Relaxed structures from a DFT study of these cases:
- an O vacancy with added H near the interface of amorphous HfO2 on amorphous In2O3
- an O vacancy near the interface of amorphous HfO2 on amorphous In2O3

They can include metastable forms and reference structures, such as a clean host or a free molecule. Learned potentials proposed many of the starting structures, and made any amorphous part.

A periodic cell (HHf40In52O157, charge +3), relaxed in r2SCAN:
250
Lattice="11 0 0 0 11 0 0 0 26.2338" pbc="T T T"
O 7.798 3.678 0.021
O 10.877 9.493 0.025
Hf 7.728 8.106 0.229
Hf 5.766 5.349 0.347
O 9.555 7.124 0.256
O 5.827 9.387 0.356
O 0.019 4.568 0.481
In 1.884 5.638 0.481
O 4.027 6.292 0.496
In 9.831 0.232 0.629
O 1.076 0.84 0.59
O 7.742 0.881 0.761
O 2.76 3.642 1.023
O 2.728 9.684 1.105
In 4.144 8.206 1.221
In 0.802 2.892 1.443
In 5.763 0.277 1.451
O 3.831 1.237 1.638
O 6.747 6.971 1.634
O 8.689 9.321 1.691
O 9.949 1.958 1.926
In 10.794 8.277 1.852
O 1.613 7.202 2.015
In 7.968 2.793 2.077
O 5.667 4.492 2.146
In 2.157 0.145 2.46
O 6.169 1.933 2.713
In 4.25 3.016 2.745
O 1.101 4.735 2.981
O 0.265 10.148 3.107
O 8.346 4.58 3.2
O 4.319 7.461 3.245
O 1.441 1.936 3.336
In 6.605 5.861 3.424
In 7.547 9.124 3.364
O 5.709 10.157 3.382
In 10.242 5.307 3.668
In 2.46 6.364 3.72
O 10.093 7.431 3.723
In 10.385 1.365 3.935
O 8.35 1.853 4.154
O 3.569 4.473 4.256
O 2.789 10.506 4.535
In 6.458 0.908 4.645
O 7.171 7.51 4.551
O 4.447 1.973 4.684
In 1.631 3.574 4.739
In 4.318 8.964 4.716
O 10.495 3.37 4.815
In 0.897 9.503 5.016
O 7.966 10.263 5.072
O 2.354 7.952 5.233
O 6.501 4.946 5.369
In 8.388 3.561 5.463
In 9.025 7.559 5.608
O 10.854 0.44 5.747
O 1.326 5.54 5.653
O 9.296 5.526 5.753
In 4.904 3.681 5.866
In 3.337 0.858 6.106
O 6.801 2.381 6.276
O 5.267 10.794 6.353
O 1.91 2.436 6.497
O 10.481 8.842 6.486
O 4.76 7.954 6.558
In 9.136 10.541 6.704
In 6.183 6.378 6.896
In 2.755 6.63 6.956
In 10.809 5.066 7.129
O 7.663 7.956 7.209
O 4.38 5.227 7.317
In 0.268 1.716 7.524
O 4.298 2.335 7.466
O 9.685 3.183 7.458
H 2.765 9.698 7.636
O 2.334 10.57 7.634
In 5.949 9.356 7.746
In 6.087 1.36 7.962
O 1.709 4.964 8.192
O 7.584 10.816 8.239
O 10.372 0.04 8.392
O 10.257 6.654 8.443
O 7.367 5.361 8.516
O 1.903 7.669 8.533
In 2.995 3.457 8.579
In 0.315 8.972 8.611
In 8.296 7.251 9.136
O 1.524 2.023 9.335
O 6.023 7.983 9.251
O 4.836 0.244 9.396
In 8.737 3.585 9.353
O 6.746 2.637 9.492
In 2.712 0.26 9.794
In 0.921 6.015 9.8
O 9.53 8.925 9.756
O 10.558 4.349 9.92
In 6.059 4.678 9.971
In 8.902 10.965 9.975
O 4.232 3.744 10.266
O 1.358 9.838 10.389
O 9.401 1.886 10.623
In 5.215 1.767 10.962
In 0.37 2.831 11.106
O 3.381 7.248 11.245
O 7.826 7.352 11.216
In 5.421 7.896 11.186
O 7.811 4.327 11.265
O 1.693 4.668 11.522
O 0.375 7.104 11.459
O 3.342 1.206 11.573
O 5.65 5.849 11.649
In 9.607 8.27 11.858
In 1.899 8.543 11.929
In 3.647 5.267 12.039
O 8.827 10.279 12.004
O 6.775 1.078 12.077
In 8.234 2.619 12.397
In 7.63 5.868 12.731
O 0.779 1.554 12.803
O 10.168 3.695 12.852
In 0.16 5.498 12.947
O 5.724 8.809 13.013
O 4.463 3.57 13.106
In 2.823 2.311 13.273
O 0.141 9.049 13.258
In 7.076 10.35 13.286
O 9.442 6.802 13.432
O 3.072 9.057 13.546
In 10.257 10.904 13.488
O 9.147 1.584 14.004
O 7.113 3.409 14.118
O 3.947 6.049 14.134
O 1.536 3.901 14.206
O 6.66 5.985 14.54
Hf 0.007 2.637 14.613
O 8.774 9.432 14.61
O 3.557 1.006 14.681
O 0.743 6.416 14.734
Hf 4.458 8.111 14.729
Hf 5.363 4.295 14.823
In 2.168 10.431 14.819
O 6.809 0.391 15.108
O 0.414 0.543 15.177
Hf 10.396 8.003 15.156
Hf 2.397 5.51 15.534
Hf 7.875 2.229 15.647
O 9.577 3.652 15.637
O 6.212 8.46 15.655
O 1.157 8.822 15.697
O 3.536 3.842 15.891
O 3.831 9.738 16.066
Hf 4.862 0.632 16.236
O 9.16 6.533 16.24
O 5.851 2.622 16.268
O 3.32 7.203 16.287
Hf 7.104 6.849 16.431
Hf 8.037 10.069 16.484
O 9.083 0.833 16.581
O 0.827 2.486 16.593
O 5.658 5.37 16.69
O 9.961 9.282 16.875
Hf 9.333 4.75 17.308
Hf 0.048 0.808 17.424
O 1.726 5.075 17.369
Hf 2.235 8.544 17.385
O 7.988 3.238 17.504
O 6.226 10.731 17.465
O 3.613 1.181 17.655
Hf 2.518 3.132 17.669
O 7.713 8.382 17.709
O 1.455 10.421 17.859
Hf 6.196 4.015 18.023
O 0.64 7.487 18.097
O 7.607 5.641 18.234
O 4.349 3.473 18.546
O 10.575 4.474 18.778
Hf 9.93 8.628 18.845
O 8.476 10.356 18.81
O 1.447 1.689 18.945
O 10.024 1.591 19.044
Hf 6.548 9.682 19.13
O 3.13 9.07 19.179
Hf 2.883 0.163 19.398
Hf 1.178 5.84 19.369
O 5.797 7.857 19.356
O 3.109 6.299 19.548
O 2.091 3.905 19.64
O 8.996 7.238 19.891
O 4.936 10.723 19.912
Hf 0.193 2.949 20.15
O 6.096 4.477 20.083
Hf 7.107 6.414 20.224
O 10.5 9.933 20.248
Hf 8.914 0.598 20.442
Hf 4.065 3.672 20.531
Hf 3.997 7.694 20.49
O 7.184 1.801 20.604
O 0.446 7.444 20.603
O 3.643 1.705 20.784
O 7.175 10.242 21.064
O 0.253 4.918 21.184
O 1.905 10.767 21.223
O 8.41 5.136 21.264
O 9.554 2.491 21.364
Hf 5.605 0.78 21.537
O 5.447 6.677 21.481
Hf 0.83 9.104 21.727
Hf 7.433 3.496 21.845
Hf 9.873 6.532 21.84
O 1.064 2.473 22.003
O 3.172 4.718 21.982
O 7.782 7.581 22.015
O 2.756 8.097 22.019
O 5.351 2.855 22.15
O 9.316 0.126 22.389
O 10.001 8.524 22.632
O 4.249 10.924 22.747
Hf 2.458 1.076 22.836
Hf 8.045 9.556 22.903
Hf 1.302 4.446 23.019
O 6.434 4.805 23.178
O 0.685 6.482 23.165
Hf 10.216 1.799 23.305
Hf 6.418 6.827 23.366
O 6.778 0.341 23.543
O 8.189 2.799 23.541
Hf 4.424 4.396 23.621
O 6.154 8.856 23.654
O 2.989 2.82 23.827
O 1.153 9.055 23.817
O 0.807 0.613 23.861
O 9.276 6.259 23.902
O 4.502 6.451 23.895
O 10.756 3.662 24.038
Hf 2.603 7.319 23.975
O 2.484 5.22 24.522
Hf 5.024 10.312 24.543
Hf 10.478 7.864 24.674
O 8.598 9.003 24.808
O 3.149 0.435 24.873
O 9.344 1.149 25.044
O 3.523 8.893 24.968
Hf 7.413 1.78 25.115
In 9.437 4.769 25.386
O 6.883 6.572 25.373
O 5.041 3.817 25.479
Hf 1.755 10.127 25.538
O 5.5 1.068 25.645
O 1.284 7.353 25.598
In 3.583 2.222 25.899

A periodic cell (HHf40In52O157, charge +3), relaxed in r2SCAN:
250
Lattice="11 0 0 0 11 0 0 0 26.2338" pbc="T T T"
O 10.891 9.519 -0.001
Hf 7.73 8.14 0.203
Hf 5.703 5.432 0.331
O 9.552 7.159 0.26
O 5.839 9.447 0.316
O 0.011 4.585 0.439
In 1.859 5.672 0.471
O 3.977 6.372 0.505
In 9.851 0.256 0.632
O 1.079 0.872 0.578
O 7.757 0.887 0.745
O 2.743 3.679 1.014
O 2.741 9.69 1.11
In 4.222 8.268 1.267
In 5.751 0.344 1.403
In 0.781 2.93 1.448
O 3.805 1.272 1.611
O 6.647 7.085 1.618
O 8.701 9.345 1.659
In 10.763 8.296 1.818
O 9.944 1.988 1.935
In 7.979 2.868 2.046
O 1.553 7.206 2.021
O 5.64 4.59 2.138
In 2.128 0.171 2.432
O 6.157 2.022 2.629
In 4.225 3.095 2.659
O 1.034 4.734 2.96
O 0.22 10.187 3.036
O 8.305 4.675 3.203
O 4.299 7.514 3.289
In 7.524 9.226 3.309
O 5.666 10.225 3.312
O 1.415 1.948 3.35
In 6.525 5.97 3.436
In 10.22 5.373 3.683
In 2.429 6.399 3.71
O 10.161 7.524 3.797
In 10.345 1.396 3.959
O 8.314 1.949 4.105
O 3.506 4.526 4.202
O 7.162 7.625 4.48
O 2.682 10.507 4.547
In 6.435 0.973 4.551
O 4.439 2.081 4.573
In 1.587 3.6 4.723
In 4.29 9.032 4.761
O 10.461 3.395 4.866
In 0.745 9.401 4.906
O 7.965 10.384 4.983
O 2.28 7.972 5.222
In 8.306 3.638 5.415
O 6.444 5.103 5.417
O 1.259 5.557 5.619
In 8.926 7.561 5.61
O 10.785 0.389 5.74
O 9.252 5.543 5.733
In 4.864 3.791 5.787
In 3.318 0.973 5.904
O 6.712 2.461 6.184
O 5.131 10.802 6.205
O 1.81 2.349 6.462
O 10.434 8.804 6.508
O 4.654 8.002 6.584
In 9.048 10.487 6.706
In 2.64 6.67 6.939
In 10.732 5.002 7.082
In 6.024 6.417 7.108
O 4.211 5.237 7.245
O 7.63 7.912 7.222
O 4.226 2.385 7.363
In 0.133 1.684 7.522
O 9.572 3.148 7.458
In 5.993 1.385 7.803
In 5.699 9.398 7.886
O 7.421 10.815 8.084
O 1.558 4.913 8.151
O 10.216 6.6 8.439
O 10.268 10.977 8.409
In 2.957 3.502 8.529
O 7.288 5.19 8.603
O 1.871 7.612 8.634
In 0.174 8.834 8.642
O 4.525 0.003 8.997
In 8.245 7.128 9.106
O 5.855 7.674 9.067
O 1.481 1.998 9.299
In 8.61 3.485 9.365
O 6.551 2.431 9.545
In 0.786 5.893 9.819
O 9.421 8.849 9.761
In 2.611 0.318 9.922
O 10.442 4.254 9.939
In 8.61 10.816 10.016
In 5.957 4.542 10.127
H 3.131 7.565 10.053
O 3.972 4.168 10.179
O 1.309 9.826 10.331
O 9.255 1.795 10.611
O 6.607 10.073 10.735
In 5.566 0.905 10.828
O 3.423 7.545 10.995
In 0.276 2.775 11.118
In 5.726 8.08 11.107
O 7.823 7.272 11.185
O 7.72 4.273 11.313
O 0.366 7.138 11.434
O 3.627 1.192 11.463
O 1.621 4.76 11.534
O 5.591 5.983 11.647
In 9.565 8.235 11.879
In 3.608 5.36 11.999
In 1.817 8.605 11.977
O 8.937 10.269 12.091
O 6.684 1.239 12.497
In 8.241 2.618 12.461
O 0.982 1.587 12.739
O 10.19 3.649 12.848
In 7.508 5.856 12.779
In 0.128 5.49 12.977
O 5.78 8.701 13.109
In 3.001 2.305 13.152
O 4.473 3.736 13.155
In 7.083 10.312 13.234
O 0.127 8.973 13.309
O 9.378 6.733 13.412
O 3.114 9.118 13.474
In 10.204 10.806 13.652
O 9.235 1.59 14.032
O 3.662 6.26 13.961
O 7.247 3.539 14.227
O 1.586 3.927 14.186
O 6.414 6.08 14.54
O 3.643 1.026 14.642
Hf 0.118 2.622 14.59
Hf 4.512 8.088 14.681
O 8.79 9.364 14.653
O 0.655 6.357 14.81
In 2.239 10.447 14.807
Hf 5.413 4.233 14.887
O 6.892 0.346 15.149
O 0.487 0.535 15.149
Hf 10.414 7.973 15.207
Hf 2.395 5.518 15.498
Hf 7.955 2.19 15.66
O 9.699 3.609 15.669
O 6.227 8.47 15.741
O 1.207 8.812 15.677
O 3.579 3.882 15.9
O 3.86 9.728 16.036
Hf 4.922 0.604 16.221
O 9.105 6.499 16.218
O 5.905 2.58 16.267
O 3.395 7.159 16.304
Hf 7.082 6.846 16.483
Hf 8.053 10.032 16.515
O 9.156 0.783 16.585
O 0.935 2.448 16.568
O 5.718 5.3 16.744
O 9.991 9.223 16.895
Hf 9.374 4.736 17.292
Hf 0.114 0.812 17.431
O 1.75 5.063 17.364
Hf 2.298 8.524 17.352
O 8.055 3.204 17.503
O 6.255 10.723 17.499
O 3.658 1.159 17.634
Hf 2.574 3.143 17.661
O 7.739 8.351 17.757
O 1.488 10.404 17.86
Hf 6.27 3.962 18.073
O 0.687 7.472 18.069
O 7.649 5.604 18.276
O 4.405 3.437 18.556
O 10.61 4.468 18.771
O 8.511 10.341 18.816
O 1.492 1.688 18.943
Hf 9.994 8.615 18.873
O 10.07 1.587 19.037
Hf 6.58 9.666 19.148
O 3.169 9.056 19.162
Hf 1.216 5.836 19.344
Hf 2.925 0.154 19.38
O 5.819 7.839 19.362
O 2.131 3.903 19.634
O 3.148 6.281 19.553
O 9.037 7.227 19.903
O 4.96 10.706 19.925
Hf 0.23 2.95 20.14
O 6.125 4.47 20.112
Hf 7.139 6.411 20.227
O 10.535 9.951 20.259
Hf 8.946 0.602 20.43
Hf 4.091 3.671 20.534
Hf 4.022 7.686 20.489
O 7.207 1.811 20.587
O 0.471 7.47 20.568
O 3.676 1.704 20.781
O 7.202 10.253 21.064
O 0.288 4.931 21.17
O 1.945 10.764 21.213
O 8.436 5.141 21.285
O 9.584 2.496 21.35
Hf 5.631 0.785 21.534
O 5.471 6.671 21.494
Hf 0.864 9.111 21.723
Hf 7.456 3.498 21.844
Hf 9.906 6.538 21.829
O 1.098 2.48 21.99
O 3.203 4.729 21.985
O 7.802 7.596 22.003
O 2.783 8.091 22.02
O 5.375 2.854 22.161
O 9.335 0.136 22.381
O 10.025 8.533 22.622
O 4.273 10.932 22.739
Hf 2.486 1.079 22.82
Hf 8.066 9.565 22.891
Hf 1.329 4.459 23.006
O 6.461 4.802 23.194
O 0.702 6.495 23.152
Hf 10.246 1.8 23.292
Hf 6.454 6.828 23.361
O 6.803 0.343 23.533
O 8.225 2.808 23.537
Hf 4.45 4.402 23.621
O 6.177 8.856 23.657
O 0.833 0.612 23.839
O 3.003 2.832 23.82
O 1.175 9.061 23.807
O 9.284 6.279 23.895
O 4.54 6.452 23.928
O 10.779 3.67 24.01
Hf 2.63 7.329 23.977
O 2.496 5.237 24.517
Hf 5.044 10.325 24.535
Hf 10.49 7.884 24.662
O 8.616 9.023 24.796
O 3.163 0.443 24.865
O 9.378 1.155 25.034
O 3.539 8.912 24.951
Hf 7.445 1.78 25.104
In 9.435 4.755 25.335
O 6.913 6.576 25.378
O 5.013 3.864 25.507
Hf 1.778 10.126 25.527
O 5.506 1.116 25.608
O 1.29 7.381 25.588
In 3.56 2.244 25.878
O 7.827 3.664 26.228

A periodic cell (HHf40In52O157, charge +3), relaxed in HSE06:
250
Lattice="11 0 0 0 11 0 0 0 26.2338" pbc="T T T"
O 10.899 9.528 0.029
Hf 7.742 8.155 0.233
Hf 5.591 5.537 0.314
O 9.543 7.195 0.302
O 5.818 9.498 0.324
O 0.011 4.55 0.415
In 1.81 5.673 0.537
O 3.882 6.465 0.531
In 9.86 0.265 0.633
O 1.082 0.89 0.589
O 7.77 0.875 0.748
O 2.739 3.69 1.018
O 2.729 9.719 1.125
In 4.238 8.34 1.305
In 5.758 0.396 1.408
In 0.782 2.928 1.467
O 3.814 1.308 1.625
O 6.556 7.15 1.604
O 8.695 9.361 1.689
In 10.759 8.329 1.863
O 9.957 1.96 1.956
In 8.01 2.87 2.024
O 5.614 4.678 2.112
O 1.496 7.183 2.072
In 2.133 0.199 2.442
O 6.167 2.086 2.603
In 4.235 3.169 2.636
O 1.011 4.696 2.934
O 0.283 10.154 3.078
O 8.335 4.691 3.166
O 4.243 7.669 3.313
In 7.542 9.319 3.35
O 5.695 10.308 3.326
O 1.4 1.948 3.372
In 6.618 6.006 3.385
In 10.249 5.38 3.677
In 2.45 6.486 3.742
O 10.141 7.487 3.773
In 10.334 1.435 3.994
O 8.315 2.014 4.086
O 3.462 4.63 4.182
O 7.226 7.666 4.444
In 6.435 1.079 4.55
O 4.425 2.252 4.548
O 2.727 10.577 4.598
In 1.594 3.626 4.709
In 4.332 9.151 4.788
O 10.471 3.409 4.897
In 0.827 9.487 4.97
O 8.022 10.489 4.96
O 2.313 8.004 5.305
In 8.296 3.705 5.365
O 6.438 5.234 5.368
O 1.201 5.571 5.606
In 8.988 7.558 5.582
O 10.794 0.402 5.742
O 9.258 5.542 5.723
In 4.854 3.958 5.767
In 3.379 1.101 5.893
O 6.712 2.621 6.141
O 5.22 0.093 6.178
O 1.81 2.361 6.471
O 10.481 8.813 6.493
O 4.841 8.362 6.615
In 9.062 10.464 6.696
In 2.514 6.646 6.96
In 6.013 6.644 6.976
In 10.712 4.954 7.074
O 4.235 5.489 7.12
O 7.748 7.928 7.208
O 4.259 2.589 7.342
In 0.143 1.655 7.52
O 9.626 3.121 7.507
In 6.01 1.498 7.72
O 7.478 10.933 8.031
O 1.556 4.892 8.148
In 5.784 9.524 8.121
O 10.226 6.548 8.429
O 10.299 10.938 8.398
In 2.897 3.444 8.579
O 7.365 5.119 8.632
In 0.165 8.835 8.643
O 1.83 7.596 8.661
O 4.432 0.108 8.921
O 5.915 7.594 9.008
In 8.257 7.061 9.069
O 1.464 1.975 9.318
In 8.621 3.46 9.383
O 6.538 2.403 9.531
In 0.763 5.867 9.819
O 9.422 8.817 9.755
In 2.587 0.308 9.953
O 10.428 4.241 10.002
H 3.098 7.557 10.04
In 8.609 10.78 9.994
O 3.976 4.187 10.136
In 5.962 4.529 10.064
O 1.304 9.816 10.335
O 6.51 9.986 10.332
O 9.252 1.746 10.621
In 5.565 0.847 10.744
O 3.414 7.546 10.971
In 5.732 8.007 11.042
In 0.254 2.762 11.146
O 7.828 7.225 11.153
O 7.673 4.177 11.344
O 0.363 7.11 11.437
O 3.66 1.166 11.452
O 1.623 4.753 11.531
O 5.588 5.945 11.603
In 9.556 8.188 11.857
In 3.612 5.337 11.971
In 1.79 8.583 11.955
O 8.83 10.176 12.096
O 6.713 1.048 12.399
In 8.202 2.513 12.458
O 1.027 1.609 12.727
In 7.527 5.799 12.711
O 10.17 3.619 12.871
In 0.133 5.456 12.979
O 5.69 8.736 12.986
In 3.029 2.26 13.136
O 4.445 3.727 13.157
O 0.087 8.951 13.296
O 9.376 6.69 13.382
O 3.043 9.175 13.441
In 7.054 10.221 13.35
In 10.133 10.734 13.674
O 3.599 6.29 13.9
O 9.236 1.534 14.028
O 7.204 3.325 14.222
O 1.564 3.927 14.195
O 6.489 5.893 14.482
Hf 0.114 2.597 14.569
Hf 4.404 8.1 14.61
O 3.647 1.01 14.655
O 8.773 9.322 14.691
O 0.646 6.331 14.819
In 2.204 10.462 14.808
Hf 5.441 4.132 14.88
O 0.461 0.518 15.125
O 6.902 0.294 15.182
Hf 10.398 7.917 15.213
Hf 2.399 5.484 15.477
O 6.159 8.363 15.544
Hf 7.972 2.126 15.7
O 9.681 3.536 15.696
O 1.166 8.826 15.693
O 3.587 3.857 15.891
O 3.817 9.718 16.034
Hf 4.914 0.581 16.247
O 9.068 6.436 16.192
O 5.91 2.523 16.31
O 3.369 7.158 16.255
Hf 7.041 6.801 16.402
O 0.967 2.429 16.548
O 9.188 0.711 16.615
Hf 8.066 9.98 16.569
O 5.718 5.25 16.706
O 9.912 9.021 16.951
Hf 9.35 4.709 17.297
Hf 2.317 8.533 17.335
Hf 0.134 0.835 17.447
O 1.786 5.045 17.362
O 8.044 3.173 17.525
O 6.266 10.726 17.515
O 3.635 1.116 17.643
Hf 2.589 3.13 17.656
O 7.482 8.328 17.676
O 1.415 10.36 17.925
Hf 6.266 3.946 18.076
O 0.757 7.443 18.087
O 7.628 5.585 18.268
O 4.412 3.403 18.566
O 10.622 4.458 18.752
O 8.536 10.232 18.834
O 1.498 1.683 18.944
O 10.074 1.568 19.041
Hf 10.135 8.593 18.966
O 3.186 9.036 19.16
Hf 6.57 9.64 19.156
Hf 1.244 5.811 19.335
Hf 2.924 0.134 19.413
O 5.806 7.844 19.471
O 2.14 3.887 19.631
O 3.164 6.257 19.594
O 9.02 7.257 19.881
O 4.962 10.702 19.939
Hf 0.234 2.944 20.143
O 6.124 4.463 20.112
Hf 7.137 6.404 20.237
O 10.561 9.979 20.335
Hf 8.955 0.568 20.439
Hf 4.096 3.661 20.541
Hf 4.015 7.669 20.536
O 7.221 1.8 20.606
O 0.449 7.502 20.558
O 3.676 1.691 20.796
O 7.21 10.248 21.065
O 0.295 4.936 21.153
O 1.972 10.738 21.242
O 9.608 2.46 21.346
O 8.44 5.14 21.289
Hf 5.646 0.773 21.542
O 5.461 6.632 21.538
Hf 9.903 6.544 21.847
Hf 0.878 9.107 21.789
Hf 7.452 3.494 21.853
O 1.116 2.481 21.986
O 3.212 4.713 21.992
O 7.808 7.575 22.021
O 2.773 8.077 22.065
O 5.383 2.85 22.154
O 9.319 0.127 22.393
O 10.021 8.521 22.652
Hf 2.513 1.092 22.824
O 4.284 10.944 22.755
Hf 8.054 9.559 22.907
Hf 1.337 4.466 22.997
O 0.707 6.497 23.132
O 6.469 4.788 23.213
Hf 10.259 1.779 23.284
Hf 6.457 6.818 23.385
O 6.803 0.319 23.54
O 8.238 2.777 23.522
Hf 4.45 4.399 23.633
O 6.167 8.848 23.657
O 0.855 0.593 23.82
O 3.023 2.831 23.834
O 9.305 6.261 23.922
O 1.16 9.039 23.861
O 10.787 3.652 23.983
O 4.557 6.437 24.012
Hf 2.621 7.318 24.035
O 2.494 5.231 24.505
Hf 5.046 10.329 24.554
Hf 10.477 7.88 24.7
O 8.603 9.015 24.81
O 3.176 0.464 24.882
O 9.402 1.131 25.028
O 3.52 8.934 24.963
Hf 7.473 1.763 25.108
In 9.457 4.7 25.305
O 6.914 6.588 25.402
O 5 3.903 25.533
Hf 1.779 10.162 25.543
O 5.521 1.141 25.605
O 1.255 7.326 25.605
In 3.578 2.262 25.891
O 7.913 3.588 26.205

A periodic cell (HHf40In52O157, charge +3), relaxed in HSE06:
250
Lattice="11 0 0 0 11 0 0 0 26.2338" pbc="T T T"
O 7.857 3.652 0.02
O 10.88 9.521 0.006
Hf 7.739 8.112 0.223
O 9.564 7.161 0.27
O 5.826 9.426 0.343
O 0.03 4.544 0.448
Hf 5.733 5.42 0.357
In 1.861 5.632 0.409
O 3.993 6.335 0.502
In 9.846 0.252 0.628
O 1.068 0.883 0.585
O 7.764 0.872 0.753
O 2.752 3.655 1.02
In 4.123 8.28 1.124
O 2.685 9.72 1.091
In 5.761 0.33 1.422
In 0.796 2.911 1.466
O 3.819 1.262 1.634
O 6.746 6.964 1.598
O 8.694 9.323 1.689
In 10.782 8.276 1.812
O 1.564 7.173 1.932
O 9.961 1.948 1.956
In 8.011 2.837 2.067
O 5.655 4.577 2.172
In 2.121 0.172 2.434
O 6.182 2.006 2.635
In 4.25 3.087 2.668
O 1.091 4.749 2.997
O 0.27 10.134 3.054
O 8.398 4.641 3.217
O 4.291 7.607 3.155
In 7.541 9.258 3.347
O 1.431 1.94 3.36
In 6.677 5.915 3.418
O 5.696 10.253 3.355
In 2.537 6.385 3.552
In 10.293 5.353 3.751
O 10.245 7.489 3.812
In 10.36 1.392 3.977
O 8.331 1.948 4.125
O 3.519 4.553 4.217
O 7.266 7.598 4.438
In 6.453 1.003 4.572
O 4.455 2.129 4.585
O 2.699 10.49 4.613
In 1.61 3.599 4.742
In 4.295 9.029 4.679
O 10.489 3.369 4.829
In 0.79 9.343 4.904
O 7.96 10.398 5.013
O 2.312 7.86 5.108
In 8.376 3.629 5.443
O 6.505 5.126 5.408
In 8.994 7.526 5.599
O 10.767 0.385 5.744
O 1.224 5.458 5.747
In 4.917 3.838 5.783
O 9.327 5.521 5.802
In 3.35 1.01 5.911
O 6.743 2.507 6.188
O 5.177 10.936 6.248
O 1.815 2.343 6.477
O 4.77 8.1 6.491
O 10.466 8.803 6.495
In 9.044 10.47 6.715
In 2.688 6.607 6.81
In 6.09 6.486 7.068
In 10.769 5.025 7.229
O 4.293 5.328 7.186
O 7.742 7.869 7.224
O 4.234 2.485 7.363
In 0.133 1.659 7.502
O 9.608 3.154 7.45
In 5.987 1.418 7.771
In 5.666 9.457 7.897
O 7.415 10.822 8.098
O 2.039 8.082 8.183
O 1.699 5.131 8.288
O 10.263 10.971 8.4
In 2.943 3.521 8.566
O 7.332 5.205 8.627
O 10.341 6.678 8.559
In 0.112 8.884 8.643
O 4.481 0.028 8.961
O 5.892 7.723 9.035
H 2.573 8.103 8.991
In 8.244 7.153 9.145
O 1.487 1.991 9.285
In 8.597 3.441 9.355
O 6.552 2.42 9.52
O 10.494 4.149 9.812
O 9.404 8.882 9.799
In 2.583 0.3 9.907
In 0.753 5.789 9.988
In 5.976 4.536 10.114
In 8.533 10.795 10.057
O 4.001 4.146 10.185
O 1.38 9.722 10.273
O 9.238 1.763 10.607
O 6.526 10.05 10.732
In 5.533 0.897 10.78
In 0.245 2.741 11.138
O 3.397 7.405 11.085
In 5.57 8.021 11.099
O 7.832 7.293 11.197
O 7.757 4.248 11.28
O 3.611 1.135 11.443
O 0.355 7.116 11.469
O 1.608 4.693 11.611
O 5.647 5.936 11.645
In 9.572 8.235 11.915
In 3.616 5.423 11.976
In 1.875 8.522 11.966
O 8.864 10.242 12.137
O 6.658 1.223 12.434
In 8.206 2.596 12.456
O 1.026 1.646 12.744
In 7.554 5.856 12.734
O 10.161 3.638 12.815
In 3.02 2.281 13.109
O 4.415 3.741 13.119
In 0.133 5.452 13.072
O 5.728 8.674 13.104
In 6.98 10.3 13.184
O 0.123 8.997 13.291
O 9.409 6.71 13.421
O 3.074 9.101 13.516
In 10.104 10.751 13.736
O 9.217 1.584 14.016
O 3.853 6.144 14.092
O 7.169 3.464 14.184
O 1.491 3.989 14.264
O 3.619 1.022 14.627
Hf 0.092 2.606 14.59
O 6.602 6.003 14.551
Hf 4.467 8.103 14.715
O 8.78 9.299 14.699
Hf 5.375 4.288 14.834
O 0.731 6.445 14.793
In 2.211 10.46 14.794
O 6.867 0.321 15.12
O 0.46 0.533 15.129
Hf 10.424 7.974 15.238
Hf 2.405 5.513 15.532
Hf 7.911 2.195 15.639
O 9.651 3.604 15.648
O 6.173 8.425 15.748
O 1.172 8.872 15.706
O 3.561 3.863 15.905
O 3.825 9.755 16.051
Hf 4.894 0.618 16.216
O 5.873 2.587 16.258
O 9.16 6.501 16.261
O 3.328 7.199 16.316
Hf 7.098 6.83 16.45
Hf 8.037 10.04 16.52
O 9.125 0.79 16.566
O 0.89 2.43 16.576
O 5.679 5.334 16.707
O 9.992 9.283 16.93
Hf 9.355 4.715 17.29
Hf 0.072 0.794 17.436
O 1.733 5.052 17.374
Hf 2.26 8.557 17.369
O 8.008 3.21 17.482
O 6.236 10.723 17.482
O 3.63 1.163 17.633
Hf 2.547 3.127 17.656
O 7.736 8.358 17.741
O 1.467 10.419 17.903
Hf 6.22 3.978 18.025
O 0.659 7.478 18.073
O 7.619 5.602 18.245
O 4.375 3.437 18.556
O 10.591 4.455 18.77
O 8.477 10.348 18.827
O 1.472 1.694 18.946
Hf 9.958 8.61 18.874
O 10.051 1.575 19.044
Hf 6.556 9.676 19.141
O 3.165 9.07 19.17
Hf 1.193 5.831 19.338
Hf 2.904 0.165 19.388
O 5.811 7.851 19.375
O 2.112 3.902 19.637
O 3.116 6.293 19.553
O 9.001 7.219 19.906
O 4.954 10.731 19.919
Hf 0.215 2.944 20.139
O 6.108 4.462 20.085
Hf 7.118 6.399 20.216
O 10.501 9.94 20.266
Hf 8.932 0.593 20.446
Hf 4.077 3.672 20.53
Hf 4.004 7.688 20.48
O 7.202 1.805 20.622
O 0.432 7.464 20.564
O 3.658 1.704 20.797
O 7.182 10.25 21.072
O 0.264 4.92 21.165
O 1.921 10.766 21.222
O 8.41 5.136 21.285
O 9.586 2.471 21.359
Hf 5.621 0.784 21.532
O 5.452 6.663 21.477
Hf 0.839 9.105 21.718
Hf 9.883 6.534 21.829
Hf 7.429 3.501 21.858
O 1.088 2.48 21.998
O 3.188 4.713 21.987
O 7.788 7.577 22.027
O 2.762 8.106 22.005
O 5.361 2.858 22.153
O 9.323 0.121 22.396
O 10.009 8.517 22.629
O 4.267 10.937 22.747
Hf 2.486 1.088 22.816
Hf 8.049 9.553 22.901
Hf 1.314 4.456 22.986
O 0.715 6.497 23.112
O 6.433 4.809 23.193
Hf 10.237 1.792 23.294
Hf 6.4 6.838 23.352
O 8.211 2.798 23.542
O 6.791 0.336 23.56
Hf 4.428 4.399 23.63
O 6.15 8.865 23.642
O 3.009 2.824 23.832
O 1.157 9.063 23.805
O 0.839 0.618 23.854
O 9.328 6.247 23.92
O 4.492 6.457 23.898
O 10.777 3.657 24.01
Hf 2.597 7.333 23.955
O 2.479 5.227 24.504
Hf 5.038 10.331 24.538
Hf 10.477 7.875 24.662
O 8.598 8.995 24.798
O 3.172 0.452 24.87
O 9.375 1.155 25.042
O 3.515 8.909 24.98
Hf 7.445 1.772 25.116
In 9.461 4.723 25.345
O 6.873 6.594 25.358
O 5.029 3.856 25.507
Hf 1.742 10.171 25.505
O 5.512 1.1 25.636
O 1.267 7.343 25.555
In 3.587 2.239 25.889
